Relaxed structures: Pnma TiSi(001) on P42/mnm TiO2(110)

4 cells of TiSi(001) on 5 of TiO2(110), with [100] along [1-10]; the film is strained by +1.9% and −0.2% in the plane and −0.3% along its normal. The learned potential PET-MAD placed the film on the substrate, for up to three pairs of terminations. DFT then relaxed up to 6 Å on each side of the interface, with the rest of the substrate held and the rest of the film rigid, and the same atoms of each slab alone.

The strained slab of Pnma TiSi(001) alone (40 Si and 40 Ti atoms), relaxed in r2SCAN+rVV10:
80
Lattice="0 6.4877 0 -14.787 0 0 0 0 24" pbc="T T F"
Si -12.945 0.782 6.494
Si -9.248 0.782 6.494
Si -5.551 0.782 6.494
Si -1.855 0.782 6.494
Ti -11.096 2.451 6.583
Ti -7.4 2.451 6.583
Ti -3.703 2.451 6.583
Ti -0.006 2.451 6.583
Si -12.945 4.065 7.413
Si -9.248 4.065 7.413
Si -5.551 4.065 7.413
Si -1.854 4.065 7.413
Ti -11.096 5.943 7.655
Ti -7.4 5.943 7.655
Ti -3.703 5.943 7.655
Ti -0.006 5.943 7.655
Ti -12.944 1.733 8.953
Ti -9.248 1.733 8.953
Ti -5.551 1.733 8.953
Ti -1.854 1.733 8.953
Si -11.096 3.546 8.97
Si -7.399 3.546 8.97
Si -3.703 3.546 8.97
Si -0.006 3.546 8.97
Si -11.096 0.284 10.05
Si -7.399 0.284 10.05
Si -3.703 0.284 10.05
Si -0.006 0.284 10.05
Ti -12.944 4.963 10.073
Ti -9.248 4.963 10.073
Ti -5.551 4.963 10.073
Ti -1.854 4.963 10.073
Ti -11.096 2.663 11.395
Ti -7.399 2.663 11.395
Ti -3.703 2.663 11.395
Ti -0.006 2.663 11.395
Si -12.945 0.849 11.472
Si -9.248 0.849 11.472
Si -5.551 0.849 11.472
Si -1.854 0.849 11.472
Si -12.945 4.093 12.527
Si -9.248 4.093 12.527
Si -5.551 4.093 12.527
Si -1.854 4.093 12.527
Ti -11.096 5.912 12.601
Ti -7.399 5.912 12.601
Ti -3.703 5.912 12.601
Ti -0.006 5.912 12.601
Ti -12.944 1.723 13.896
Ti -9.247 1.723 13.896
Ti -5.551 1.723 13.896
Ti -1.854 1.723 13.896
Si -11.097 3.53 13.935
Si -7.4 3.53 13.935
Si -3.703 3.53 13.935
Si -0.006 3.53 13.935
Si -11.097 0.305 15.01
Si -7.4 0.305 15.01
Si -3.703 0.305 15.01
Si -0.007 0.305 15.01
Ti -12.946 4.982 15.033
Ti -9.249 4.982 15.033
Ti -5.552 4.982 15.033
Ti -1.855 4.982 15.033
Ti -11.098 2.698 16.337
Ti -7.401 2.698 16.337
Ti -3.704 2.698 16.337
Ti -0.007 2.698 16.337
Si -12.947 0.872 16.555
Si -9.25 0.872 16.555
Si -5.553 0.872 16.555
Si -1.856 0.872 16.555
Ti -11.099 5.714 17.38
Ti -7.402 5.714 17.38
Ti -3.705 5.714 17.38
Ti -0.008 5.714 17.38
Si -12.945 4.037 17.472
Si -9.249 4.037 17.472
Si -5.552 4.037 17.472
Si -1.855 4.037 17.472
